Relaxed surfaces of La3Ge3Ru (Cmcm)

Miller indices refer to the conventional cell with roughly a = 4.2 Å, b = 11.2 Å, c = 14.1 Å. A slab's termination, or an adsorbate's site, needn't be the most stable one. Unless it was free, the lattice is the bulk crystal's, which may come from another functional.

A (001) slab (6 Ge, 6 La and 2 Ru atoms, net moment 0.2 μB), relaxed in r2SCAN with the first 5 atoms held:
14
Lattice="4.3496 0 0 2.1748 5.5911 0 0 0 27.3674" pbc="T T F"
La 4.35 0.19 12.649
Ge 4.35 3.433 12.649
La 2.175 2.558 14.719
Ge 4.35 4.936 14.875
Ru 0 0 16.098
La 4.35 3.148 7.747
Ge 2.175 0.835 8.032
Ru 4.35 0.12 9.164
Ge 4.35 4.974 10.322
La 2.175 2.608 10.578
Ge 2.175 0.555 17.341
La 4.35 2.95 17.431
La 2.175 5.479 19.419
Ge 2.175 2.119 19.468

A (011) slab (18 Ge, 18 La and 6 Ru atoms, net moment 0.7 μB), relaxed in r2SCAN with the first 16 atoms held:
42
Lattice="4.3496 0 0 0 17.7595 0 0 0 28.9654" pbc="T T F"
La 2.175 7.762 12.164
La 0 16.881 12.458
La 2.175 2.22 12.995
Ge 2.175 14.62 13.203
La 2.175 11.399 13.364
Ge 0 9.241 13.988
Ge 0 6.565 14.221
Ru 2.175 5.202 14.483
Ru 0 14.082 14.483
Ge 0 3.839 14.744
Ge 0 1.163 14.978
La 2.175 16.764 15.601
Ge 2.175 13.543 15.762
La 2.175 8.183 15.97
La 0 11.283 16.507
La 2.175 2.642 16.802
La 0 3.713 8.021
La 0 17.304 8.582
La 0 7.961 9.051
Ge 0 11.032 9.181
Ge 2.175 5.743 9.279
Ru 0 1.816 10.146
Ge 2.175 3.214 10.107
Ge 2.175 15.672 10.147
Ru 2.175 10.561 10.298
Ge 2.175 0.427 10.563
La 0 13.525 11.001
Ge 0 9.891 11.477
La 0 4.839 11.658
La 0 5.565 17.307
Ge 0 0.512 17.488
La 0 14.638 17.964
Ge 2.175 9.977 18.403
Ru 2.175 17.603 18.667
Ru 0 8.588 18.819
Ge 2.175 12.491 18.818
Ge 2.175 7.19 18.858
Ge 2.175 4.661 19.687
Ge 0 17.131 19.784
La 0 2.442 19.915
La 0 10.859 20.384
La 0 6.691 20.945
